Relaxed crystal structures

Y3SiN2 (P63/mmc), relaxed in PBEsol:
{"group": "P6_3/mmc", "cell": {"a": 3.449, "c": 19.841}, "sites": [["Y", "2a", 0, 0, 0], ["Y", "4f", "1/3", "2/3", 0.1367], ["Si", "2b", 0, 0, 0.25], ["N", "4f", "1/3", "2/3", 0.5727]]}

Sc3SiN2 (P63/mmc), relaxed in PBEsol:
{"group": "P6_3/mmc", "cell": {"a": 3.173, "c": 18.551}, "sites": [["Sc", "2a", 0, 0, 0], ["Sc", "4f", "1/3", "2/3", 0.1341], ["Si", "2b", 0, 0, 0.25], ["N", "4f", "1/3", "2/3", 0.5713]]}
